Relaxed structures: amorphous SiO2/HfO2 with an oxide layer of 75% Dy and 25% Te

Each slab has the added oxide between SiO2 below and HfO2 above. Learned potentials melted, quenched and relaxed it. DFT then relaxed only its middle, for up to 12 steps.

A slab (Dy6Hf24O109Si24Te2), relaxed in r2SCAN:
165
Lattice="10.5 0 0 0 10.5 0 0 0 29" pbc="T T F"
O 7.79 6.24 5.105
O 10.41 6.859 5.095
O 4.939 6.402 5.157
O 6.233 4.165 5.33
O 9.533 4.225 5.435
O 2.525 7.428 5.48
O 0.733 9.463 5.466
O 2.498 0.951 5.645
O 7.831 2.153 5.727
Si 6.339 5.727 5.66
Si 9.263 5.832 5.687
O 10.414 1.648 5.751
Si 0.988 7.881 5.815
O 5.089 1.95 5.889
Si 1.001 0.464 6.093
Si 6.422 2.822 6.197
Si 9.294 2.764 6.161
Si 3.802 6.824 6.272
Si 3.625 1.691 6.556
O 2.949 3.075 7.043
O 4.55 7.909 7.237
O 3.467 5.588 7.305
O 6.349 5.993 7.267
O 9.305 6.053 7.312
O 0.857 7.606 7.418
O 0.977 0.293 7.699
O 1.061 4.887 7.654
O 7.126 8.416 7.742
O 3.947 0.714 7.79
O 9.174 3.035 7.784
O 6.599 3.22 7.784
Si 2.572 4.368 7.917
Si 0.24 6.236 8.047
Si 5.906 7.375 7.972
O 9.079 9.995 8.43
O 6.504 0.295 8.535
Si 7.905 3.385 8.762
Si 7.565 9.588 8.761
Si 0.018 0.075 9.042
Si 4.973 0.542 9.015
O 7.992 4.931 9.218
O 2.987 4.122 9.479
O 4.914 2.039 9.64
O 5.869 7.169 9.636
O 10.361 6.15 9.652
O 4.481 9.873 9.954
O 10.284 1.301 10.079
O 7.659 2.538 10.102
O 0.629 9.502 10.115
Si 3.699 2.823 10.322
Si 8.983 5.535 10.323
O 7.617 9.084 10.322
O 2.524 1.817 10.696
Si 6.889 7.7 10.815
O 8.128 6.67 11.095
Dy 2.694 9.99 11.086
O 4.603 3.73 11.342
O 9.291 4.214 11.265
Si 8.121 2.981 11.592
Dy 0.648 2.676 11.748
Dy 3.355 5.668 11.792
O 3.242 7.941 11.898
Dy 9.815 10.091 12.021
O 6.209 8.063 12.227
O 8.847 1.796 12.335
O 2.186 4.027 12.405
O 6.962 3.722 12.462
O 3.525 0.335 12.85
Si 5.365 3.758 12.81
O 0.966 8.846 12.775
O 6.123 0.116 13.191
O 0.631 0.952 13.153
Si 2.237 7.959 13.178
O 4.765 5.124 13.373
O 1.941 6.392 13.401
Si 6.671 9.114 13.4
O 10.445 3.768 13.626
O 8.306 9.064 13.56
Si 4.73 0.835 13.711
O 4.994 2.454 13.693
Dy 1.989 4.539 14.61
O 2.928 8.466 14.617
Si 0.662 0.991 14.785
O 6.188 8.609 14.871
Te 9.269 3.513 15.029
O 1.908 1.932 15.235
O 4.493 0.517 15.319
O 9.763 1.725 15.385
O 0.532 10.022 15.42
Hf 8.316 8.111 15.612
O 10.07 7.187 15.713
O 0.137 4.373 15.986
Hf 4.431 8.912 16.036
Hf 1.317 8.278 16.051
O 3.5 3.945 16.243
O 2.103 6.318 16.218
O 7.473 6.497 16.182
Hf 3.486 2.027 16.539
O 4.7 7.268 17.082
O 2.723 9.227 17.216
O 8.43 9.115 17.276
Hf 0.031 5.803 17.485
O 8.687 4.34 17.645
O 5.473 9.811 17.564
Hf 3.47 5.66 17.672
O 5.241 1.912 17.824
O 5.41 4.841 17.916
O 0.699 7.746 17.929
Te 6.813 0.649 17.995
Hf 7.224 5.833 18.038
O 1.631 4.79 18.128
O 2.552 1.942 18.197
O 9.105 6.632 18.653
O 10.401 2.092 19.054
O 3.115 7.116 19.168
O 6.905 7.38 19.239
Dy 5.003 8.366 19.212
Hf 8.74 8.513 19.203
Hf 1.557 3.208 19.347
Hf 5.406 3.401 19.308
Hf 1.875 8.755 19.272
O 7.142 2.06 19.353
Hf 8.9 3.255 19.36
O 7.107 9.978 19.57
O 3.564 4.218 19.696
O 7.047 4.548 19.813
O 10.405 4.561 19.849
O 10.472 9.499 19.785
O 3.444 9.842 19.85
O 1.74 3.342 21.436
O 5.237 3.341 21.436
O 8.738 3.341 21.437
O 1.736 8.591 21.438
O 5.239 8.591 21.439
O 8.738 8.591 21.439
O 1.74 0.617 21.632
O 5.241 0.616 21.632
O 8.738 0.615 21.637
O 1.742 5.867 21.629
O 5.238 5.866 21.633
O 8.739 5.864 21.636
Hf 3.489 4.752 21.921
Hf 6.988 4.753 21.921
Hf 10.49 4.753 21.92
Hf 3.489 10.003 21.921
Hf 6.989 10.002 21.926
Hf 10.489 10.002 21.924
Hf 1.74 2.089 23.019
Hf 5.24 2.087 23.02
Hf 8.739 2.087 23.021
Hf 1.741 7.337 23.02
Hf 5.239 7.337 23.022
Hf 8.74 7.337 23.022
O 3.49 0.94 23.446
O 10.49 0.94 23.447
O 3.489 3.38 23.392
O 6.985 3.379 23.392
O 10.49 3.379 23.39
O 3.49 6.189 23.448
O 6.987 6.19 23.446
O 10.492 6.187 23.445
O 3.485 8.63 23.391
O 6.989 8.63 23.397
O 10.489 8.627 23.394
O 6.988 0.94 23.451

A slab (Dy6Hf24O109Si24Te2), relaxed in r2SCAN:
165
Lattice="10.5 0 0 0 10.5 0 0 0 29" pbc="T T F"
O 8.519 3.264 5.125
O 7.074 5.351 5.054
O 4.987 6.878 5.214
O 9.658 9.838 5.245
O 0.181 1.954 5.393
O 0.359 4.674 5.406
O 10.15 7.222 5.417
O 5.812 2.971 5.492
O 3.707 4.437 5.529
O 2.232 6.563 5.484
O 7.643 7.976 5.495
Si 7.146 3.866 5.722
Si 6.57 6.749 5.704
Si 9.993 3.36 5.816
Si 3.713 6.039 5.877
Si 9.18 8.419 5.921
Si 0.029 0.477 6.045
Si 0.732 6.16 5.985
O 3.584 1.677 6.137
Si 4.358 3.107 6.226
O 1.559 10.446 6.253
Si 2.772 0.63 7.096
O 7.267 3.893 7.347
O 6.54 6.491 7.293
O 9.819 3.483 7.428
O 9.779 0.637 7.489
O 3.912 6.239 7.481
O 9.44 8.628 7.54
O 0.684 6.24 7.615
O 3.672 9.899 7.697
O 4.418 3.445 7.796
O 2.139 1.494 8.324
Si 8.556 4.02 8.302
Si 5.299 6.483 8.305
O 8.817 5.601 8.625
Si 9.726 9.904 8.566
Si 10.231 6.439 8.932
O 5.179 7.958 8.96
Si 4.052 9.124 9.081
Si 4.79 3.65 9.353
O 5.398 5.197 9.362
O 0.53 10.249 9.499
O 8.418 10.234 9.464
Si 1.29 1.209 9.668
O 5.745 2.332 9.717
O 8.422 3.27 9.726
O 9.627 7.779 9.744
O 2.72 8.403 9.688
O 0.332 2.479 9.926
O 0.995 6.221 9.993
O 4.694 10.296 9.977
O 3.562 3.476 10.43
Si 5.479 1.021 10.659
Si 1.962 7.361 10.678
Si 9.532 2.806 10.83
Si 8.331 0.045 11.046
O 2.253 1.169 10.958
O 6.784 0.37 11.369
Si 9.789 7.923 11.381
O 9.116 1.384 11.514
Si 3.172 2.377 11.618
O 3.044 6.627 11.603
O 0.893 8.265 11.616
O 8.93 9.239 11.825
O 4.584 1.565 11.897
O 9.765 3.915 11.957
O 9.422 6.522 12.051
Si 10.088 5.243 12.877
O 2.599 2.892 12.986
O 1.203 5.385 12.978
Si 2.626 6.213 13.143
O 6.168 3.133 13.783
O 3.827 5.571 14.004
O 2.286 7.554 13.958
Dy 1.068 9.445 13.96
Te 5.845 1.365 14.193
O 9.364 5.166 14.302
O 2.932 0.185 14.565
O 0.302 1.026 14.625
O 9.884 8.204 14.556
Dy 2.14 2.212 14.983
Dy 5.696 4.862 15.085
O 7.181 6.683 15.421
O 4.806 8.547 15.489
O 7.187 1.141 15.553
O 4.616 1.782 15.629
Hf 9.525 6.733 15.707
Dy 9.416 1.951 15.873
O 1.702 8.982 15.958
Dy 2.821 6.849 16.055
O 0.813 5.982 16.203
Hf 3.462 9.989 16.348
O 0.64 3.208 16.359
O 4.021 4.608 16.422
Te 6.425 8.139 16.412
O 7.034 3.649 16.551
Hf 5.987 1.891 17.306
O 5.421 6.886 17.399
O 2.336 0.748 17.461
O 9.538 7.983 17.484
O 9.549 0.622 17.566
O 9.182 5.517 17.632
O 5.493 10.391 17.608
Hf 0.646 4.599 17.849
Dy 0.611 9.537 17.781
O 2.952 8.517 17.856
O 2.414 5.889 18.097
O 4.388 2.402 18.375
Hf 7.82 4.194 18.369
Hf 3.879 4.381 18.36
O 7.357 2.218 18.707
O 9.66 3.246 18.748
O 5.878 4.675 18.701
O 2.095 3.404 18.876
O 7.159 8.163 19.083
Hf 2.594 1.505 19.323
Hf 9.501 7.027 19.314
Hf 9.234 1.381 19.38
Hf 5.921 6.612 19.478
Hf 2.637 7.388 19.477
O 0.73 8.201 19.535
Hf 5.869 9.753 19.513
O 0.704 0.635 19.775
O 0.375 5.631 19.758
O 4.591 8.196 19.793
O 7.825 5.703 19.906
O 7.703 0.12 19.998
O 4.124 0.323 19.985
O 4.031 5.734 19.974
O 2.417 1.669 21.588
O 5.922 1.665 21.587
O 9.42 1.668 21.591
O 2.417 6.92 21.589
O 5.922 6.916 21.585
O 9.423 6.917 21.585
O 2.421 4.39 21.784
O 5.92 4.388 21.778
O 9.421 4.389 21.786
O 2.419 9.641 21.786
O 5.921 9.637 21.781
O 9.419 9.64 21.781
Hf 0.668 0.255 22.073
Hf 4.171 0.253 22.07
Hf 7.67 0.255 22.072
Hf 0.671 5.505 22.073
Hf 4.17 5.504 22.069
Hf 7.671 5.503 22.067
Hf 2.42 2.917 23.173
Hf 5.92 2.918 23.17
Hf 9.42 2.917 23.177
Hf 2.419 8.168 23.174
Hf 5.921 8.166 23.17
Hf 9.419 8.166 23.171
O 0.67 1.623 23.548
O 4.17 1.621 23.542
O 7.671 1.622 23.547
O 0.668 6.872 23.547
O 4.172 6.87 23.543
O 7.671 6.872 23.54
O 0.671 4.065 23.6
O 4.171 4.063 23.596
O 7.666 4.065 23.598
O 0.667 9.315 23.599
O 4.171 9.312 23.597
O 7.669 9.314 23.598

A slab (Dy6Hf24O109Si24Te2), relaxed in r2SCAN:
165
Lattice="10.5 0 0 0 10.5 0 0 0 29" pbc="T T F"
O 1.726 0.815 5.053
O 8.563 4.352 5.107
O 8.873 7.211 5.186
O 9.904 9.843 5.174
O 4.494 1.259 5.252
O 7.326 1.817 5.377
O 9.898 2.016 5.411
O 2.766 3.223 5.434
Si 0.227 0.651 5.715
Si 2.967 1.622 5.745
O 5.592 3.574 5.658
O 6.58 5.995 5.715
Si 8.563 2.838 5.793
Si 8.208 5.837 5.763
Si 5.797 2.002 5.92
O 1.761 5.754 5.939
Si 9.53 8.482 6.002
Si 2.728 4.519 6.388
Si 5.654 4.928 6.524
O 4.114 5.325 6.649
O 0.451 7.987 6.556
Si 1.43 6.865 7.09
O 8.553 8.902 7.215
O 0.432 0.506 7.331
O 2.876 1.287 7.34
O 8.64 5.703 7.334
O 8.455 3.114 7.406
O 5.712 1.647 7.491
O 4.433 9.669 7.573
O 2.737 7.598 7.72
O 2.188 3.916 7.803
O 6.353 4.644 7.97
Si 7.969 4.474 8.18
Si 5.336 0.309 8.316
Si 1.719 0.686 8.315
O 0.811 6.047 8.342
Si 3.404 8.805 8.488
O 6.681 10.021 8.633
Si 8.082 9.222 8.713
O 2.196 9.785 8.943
Si 1.632 4.846 9.022
O 1.228 1.574 9.564
O 7.637 7.867 9.552
O 9.362 9.7 9.622
O 4.581 0.761 9.668
O 8.236 4.421 9.748
O 4.217 8.266 9.761
O 2.873 5.4 9.914
O 0.555 4.123 9.962
Si 4.237 0.71 11.243
Si 1.173 1.273 11.155
Si 7.515 7.7 11.162
Si 9.866 9.345 11.185
Si 8.077 4.704 11.34
Si 4.523 8.216 11.339
O 2.642 0.716 11.517
Si 3.056 5.586 11.517
O 10.443 0.335 11.634
Si 0.479 4.086 11.571
O 8.127 6.289 11.614
O 5.98 7.619 11.622
O 0.381 8.253 11.692
O 4.975 1.974 11.897
O 6.77 3.954 11.903
O 3.422 7.137 11.937
O 8.325 8.981 11.875
O 4.643 9.757 11.872
O 1.028 2.635 12.02
O 4.186 4.545 11.983
O 9.449 4.182 12.058
O 1.534 5.23 12.111
Si 5.322 3.472 12.521
Dy 1.286 7.733 13.891
O 5.274 3.334 14.083
O 2.741 9.375 14.069
Dy 7.938 9.757 14.37
Te 2.533 0.684 14.457
O 2.453 6.015 14.537
Te 2.408 4.172 14.623
O 9.901 8.662 14.588
O 6.558 8.409 14.882
O 0.618 3.884 15.074
O 0.994 0.635 15.501
O 6.413 0.576 15.73
O 3.727 0.742 15.876
Dy 9.562 2.572 15.898
O 9.03 0.404 15.978
Dy 5.51 2.554 16.113
Dy 5.154 9.376 16.101
O 7.674 3.588 16.21
O 1.51 7.989 16.248
O 3.251 3.835 16.251
Hf 0.038 9.419 16.352
O 9.144 8.931 17.789
O 3.706 9.31 17.919
Dy 7.808 0.507 18.026
O 9.182 2.433 17.964
O 9.018 5.828 18.022
O 3.747 5.896 17.978
O 6.423 9.079 17.952
O 3.939 2.238 18.052
O 1.369 2.317 18.069
O 6.519 2.363 18.108
O 1.275 5.687 18.075
O 6.51 5.824 18.112
O 1.122 9.711 18.086
Hf 2.467 7.458 18.162
Hf 2.637 4.074 18.319
Hf 7.818 4.1 18.286
Hf 2.636 0.638 18.447
Hf 7.817 7.432 18.478
O 9.341 0.503 19.636
Hf 10.47 2.309 19.589
Hf 5.114 5.837 19.584
Hf 10.415 5.752 19.575
Hf 5.136 9.273 19.62
Hf 5.242 2.275 19.658
Hf 10.376 9.299 19.66
O 9.295 4.046 19.809
O 4.045 4.074 19.773
O 4 7.585 19.767
O 4.017 0.502 19.887
O 9.243 7.545 19.923
O 1.307 7.61 19.872
O 6.532 0.496 19.999
O 1.336 4.034 20.037
O 6.574 4.042 20.036
O 1.372 0.62 20.097
O 6.553 7.568 20.077
O 0.183 2.302 21.715
O 5.433 2.302 21.721
O 0.181 5.804 21.716
O 5.431 5.805 21.721
O 0.181 9.302 21.716
O 5.43 9.303 21.722
O 2.712 2.303 21.915
O 7.96 2.304 21.918
O 2.71 5.803 21.915
O 7.958 5.806 21.919
O 2.709 9.304 21.916
O 7.958 9.304 21.919
Hf 1.598 0.554 22.199
Hf 6.847 0.554 22.207
Hf 1.599 4.052 22.2
Hf 6.848 4.054 22.205
Hf 1.597 7.553 22.2
Hf 6.845 7.555 22.208
Hf 4.184 2.302 23.305
Hf 9.436 2.303 23.303
Hf 4.181 5.802 23.305
Hf 9.434 5.804 23.303
Hf 4.181 9.303 23.306
Hf 9.434 9.303 23.303
O 0.229 0.554 23.671
O 3.036 0.554 23.728
O 5.478 0.553 23.678
O 8.289 0.554 23.731
O 0.23 4.051 23.671
O 3.037 4.053 23.729
O 5.478 4.053 23.675
O 8.29 4.056 23.73
O 0.229 7.554 23.674
O 3.036 7.553 23.727
O 5.477 7.553 23.68
O 8.289 7.555 23.732

A slab (Dy6Hf24O109Si24Te2), relaxed in r2SCAN:
165
Lattice="10.5 0 0 0 10.5 0 0 0 29" pbc="T T F"
O 0.976 9.902 5.144
O 9.453 1.031 5.152
O 2.692 1.472 5.165
O 3.424 9.337 5.337
O 3.265 4.152 5.387
O 4.354 6.725 5.41
O 9.105 8.671 5.351
O 8.498 3.562 5.534
Si 9.963 10.041 5.664
O 0.69 3.065 5.782
O 5.934 4.643 5.822
Si 2.359 10.477 5.759
Si 9.647 2.476 5.947
Si 2.338 2.895 5.915
O 8.193 6.123 5.878
Si 4.397 5.188 6.025
Si 4.208 8.184 6.157
Si 7.524 4.675 6.262
O 5.645 8.907 6.436
Si 8.807 7.499 6.484
O 10.143 7.243 7.347
O 9.979 10.101 7.286
O 2.252 0.192 7.391
O 9.347 2.107 7.51
O 2.799 2.696 7.471
O 3.351 7.867 7.51
O 7.481 0.161 7.638
O 3.961 5.355 7.593
O 7.769 8.031 7.591
Si 6.704 9.219 7.621
O 7.533 4.379 7.848
Si 9.003 0.622 8.067
Si 2.952 1.328 8.336
Si 3.072 6.487 8.346
O 1.5 6.109 8.479
O 4.458 0.77 8.6
Si 0.083 6.906 8.823
O 10.204 3.967 8.927
Si 8.738 4.602 9.032
O 5.799 9.114 9.003
O 9.169 6.203 9.295
O 9.595 0.671 9.595
O 1.881 1.581 9.556
O 0.678 8.204 9.596
Si 4.647 10.024 9.706
O 3.636 6.596 9.856
O 3.175 9.352 10.048
O 7.944 4.068 10.333
Si 0.486 1.101 10.405
Dy 1.205 4.038 10.43
Si 1.701 8.899 10.659
O 5.942 5.702 10.824
O 5.298 0.049 11.087
Si 4.369 5.963 11.164
O 0.944 10.242 11.168
O 0.132 5.612 11.323
O 0.308 2.343 11.373
Si 7.062 4.71 11.517
O 8.945 7.857 11.525
O 3.504 4.647 11.609
O 1.773 7.888 11.907
Si 9.491 6.385 12.132
Te 7.916 9.255 12.287
O 6.282 3.657 12.39
O 4.406 7.031 12.387
O 8.146 5.541 12.475
Si 4.959 0.442 12.658
O 3.857 1.588 12.76
O 6.628 8.139 13.052
O 6.377 0.859 13.343
Dy 4.419 3.519 13.322
O 4.382 9.539 13.301
Si 1.252 7.539 13.407
O 10.258 6.864 13.494
Si 5.022 8.053 13.474
O 8.813 9.376 13.934
O 2.288 6.564 14.154
O 1.286 8.955 14.226
Te 0.153 0.313 14.446
O 9.146 1.583 14.794
O 4.8 7.605 14.993
Hf 7.227 1.627 15.105
O 2.952 3.263 15.107
O 6.745 3.517 15.117
O 1.793 0.781 15.477
O 7.618 7.108 15.692
O 6.686 10.203 15.675
Dy 1.758 5.111 15.75
Dy 8.167 5.002 15.862
Dy 2.676 8.235 15.869
Si 2.828 1.933 16.044
Hf 8.164 8.909 15.995
O 10.264 4.133 16.135
O 10.055 9.982 16.069
O 0.714 7.031 16.173
O 4.284 1.292 16.352
O 3.391 6.231 16.994
Dy 5.476 7.044 17.09
O 7.042 1.553 17.374
O 4.176 9.025 17.354
O 2.074 2.382 17.452
O 6.666 5.23 17.491
Hf 5.493 0.115 17.561
O 6.767 8.862 17.633
O 9.852 1.689 17.842
O 1.57 8.89 17.777
O 1.378 5.198 17.993
Hf 0.277 7.012 18.02
O 9.337 8.561 17.976
Hf 0.097 3.571 18.066
O 9.249 5.72 18.09
Hf 0.074 10.388 18.192
O 4.006 0.404 19.05
Hf 3.034 5.632 19.134
Hf 7.998 1.82 19.167
O 3.923 3.849 19.183
Hf 7.622 5.122 19.217
Hf 3.031 9.022 19.187
Hf 2.957 2.179 19.333
O 9.035 3.565 19.293
O 4.146 7.277 19.309
Hf 7.805 8.92 19.337
O 9.115 0.02 19.551
O 6.58 0.072 19.598
O 1.47 0.13 19.656
O 1.496 7.14 19.701
O 6.999 7.06 19.704
O 1.305 3.32 19.76
O 6.657 3.403 19.754
O 2.623 1.828 21.365
O 7.873 1.827 21.366
O 2.622 5.321 21.363
O 7.872 5.324 21.368
O 2.621 8.826 21.36
O 7.87 8.825 21.366
O 0.095 1.83 21.561
O 5.345 1.823 21.555
O 0.093 5.325 21.559
O 5.344 5.319 21.559
O 0.093 8.826 21.561
O 5.343 8.821 21.557
Hf 1.209 0.078 21.847
Hf 6.46 0.073 21.847
Hf 1.212 3.578 21.849
Hf 6.462 3.572 21.848
Hf 1.207 7.075 21.844
Hf 6.458 7.071 21.848
Hf 3.877 1.821 22.948
Hf 3.873 5.319 22.949
Hf 3.871 8.821 22.946
Hf 9.125 1.827 22.952
Hf 9.125 5.324 22.952
Hf 9.122 8.824 22.951
O 2.579 0.073 23.32
O 7.828 0.075 23.323
O 2.581 3.576 23.324
O 7.831 3.575 23.324
O 2.577 7.076 23.316
O 7.827 7.078 23.323
O 5.021 0.071 23.37
O 10.27 0.077 23.372
O 5.024 3.568 23.373
O 10.273 3.578 23.377
O 5.018 7.069 23.372
O 10.269 7.074 23.373

A slab (Dy6Hf24O109Si24Te2), relaxed in r2SCAN:
165
Lattice="10.5 0 0 0 10.5 0 0 0 29" pbc="T T F"
O 9.097 1.572 5.025
O 8.231 4.339 5.114
O 7.171 6.848 5.115
O 8.261 9.441 5.171
O 0.413 10.182 5.414
Si 9.341 0.075 5.676
Si 8.939 3.014 5.817
O 5.529 4.785 5.785
Si 7.1 5.345 5.795
Si 7.196 8.347 5.803
O 5.653 8.899 5.821
O 3.192 10.084 5.766
O 5.599 0.946 5.999
O 2.897 3.779 6.238
O 10.487 3.394 6.328
Si 4.717 10.113 6.386
Si 1.708 10.411 6.398
O 1.726 1.472 6.837
O 7.702 2.66 6.841
Si 4.393 4.19 6.844
Si 1.526 3.075 6.902
Si 6.295 1.896 7.138
O 9.164 0.213 7.294
O 7.702 8.119 7.332
O 7.541 5.536 7.355
O 5.116 2.912 7.54
O 1.435 9.415 7.654
O 4.487 10.1 7.995
O 4.138 5.215 8.077
O 6.744 0.899 8.329
Si 7.386 6.855 8.299
O 1.603 3.578 8.435
Si 8.28 0.438 8.614
O 1.213 6.49 8.653
O 5.848 6.997 8.798
Si 1.414 8.201 8.83
O 8.985 1.798 9.191
Si 1.006 4.886 9.27
Si 4.937 5.792 9.359
O 8.498 7.046 9.444
O 2.841 8.611 9.526
Si 3.942 9.824 9.5
O 9.994 4.309 9.629
O 8.32 9.725 9.674
O 0.152 8.572 9.761
O 3.212 0.701 10.046
O 5.953 4.747 10.072
Si 9.103 8.388 10.16
Si 9.299 2.95 10.261
O 3.922 6.377 10.42
O 1.833 4.816 10.638
O 5.116 9.501 10.61
O 7.937 3.392 11.024
O 10.133 2.158 11.381
O 4.304 2.752 11.414
Si 6.9 4.559 11.375
Si 2.75 5.89 11.427
Si 3.321 1.476 11.464
O 7.668 5.909 11.749
O 8.89 8.188 11.755
O 1.86 7.1 11.9
O 1.996 2.02 12.194
Si 5.138 9.593 12.257
Si 0.526 1.341 12.432
O 0.742 10.26 12.354
O 3.932 0.331 12.505
O 3.516 5.083 12.596
Si 4.437 3.774 12.693
O 6.015 4.198 12.698
Si 8.503 6.905 12.691
O 4.372 8.422 13.029
Dy 2.183 8.777 13.021
O 9.919 6.14 13.116
O 6.377 10.153 13.118
O 10.313 1.652 13.893
O 4.019 3.043 14.052
O 7.765 7.246 14.055
Dy 8.11 0.786 14.391
O 6.401 1.954 14.53
Dy 4.691 0.762 14.694
O 1.406 5.033 14.696
O 1.085 7.896 14.717
Te 0.118 6.321 14.879
O 2.443 0.752 15.047
Te 0.695 0.433 15.576
Dy 2.449 3.341 15.565
Dy 6.428 7.681 15.667
Dy 6.284 3.63 15.881
O 8.456 9.663 15.907
O 8.368 2.353 16.003
O 5.038 9.436 15.98
O 5.316 5.74 16.051
O 4.381 2.283 16.383
O 0.702 2.096 16.543
O 2.846 4.445 17.417
O 0.808 10.17 17.403
O 8.018 4.446 17.549
O 8.117 7.405 17.472
Hf 9.344 2.67 17.638
Hf 9.334 9.225 17.613
O 0.129 4.333 17.758
O 0.164 7.526 17.822
O 5.625 7.585 17.81
Hf 4.323 5.852 17.944
Hf 4.582 9.36 17.917
O 5.911 0.625 17.976
O 5.409 3.978 18.014
O 3.129 7.897 18.064
O 9.036 0.679 18.181
Hf 9.401 5.919 18.188
Hf 4.42 2.087 18.347
O 3.253 0.281 18.464
Hf 1.421 0.719 19.237
Hf 1.646 4.196 19.178
O 8.115 2.582 19.34
Hf 1.584 7.533 19.285
Hf 6.923 7.606 19.349
O 8.148 9.236 19.333
Hf 7.304 0.676 19.386
O 2.75 2.502 19.366
Hf 6.904 4.191 19.364
O 2.815 5.834 19.484
O 0.301 2.368 19.638
O 5.545 5.895 19.723
O 8.112 5.911 19.705
O 0.299 5.886 19.786
O 5.578 9.267 19.789
O 0.671 9.378 19.812
O 5.706 2.348 19.893
O 1.54 0.622 21.437
O 6.792 0.63 21.443
O 1.542 4.126 21.438
O 6.792 4.12 21.443
O 1.541 7.624 21.442
O 6.791 7.624 21.442
O 4.264 0.625 21.632
O 9.513 0.624 21.632
O 4.264 4.123 21.636
O 9.514 4.125 21.634
O 4.265 7.624 21.637
O 9.513 7.625 21.636
Hf 0.128 2.375 21.918
Hf 5.381 2.374 21.929
Hf 0.129 5.875 21.924
Hf 5.378 5.873 21.926
Hf 0.129 9.375 21.922
Hf 5.378 9.376 21.924
Hf 2.792 0.623 23.022
Hf 8.044 0.624 23.027
Hf 2.792 4.122 23.024
Hf 8.044 4.123 23.027
Hf 2.793 7.623 23.026
Hf 8.043 7.624 23.026
O 1.498 2.375 23.392
O 6.749 2.377 23.406
O 9.192 2.373 23.447
O 1.498 5.875 23.399
O 6.749 5.875 23.399
O 9.19 5.874 23.45
O 1.498 9.378 23.397
O 3.939 9.374 23.448
O 6.749 9.378 23.397
O 3.939 2.372 23.451
O 3.94 5.873 23.45
O 9.19 9.374 23.45
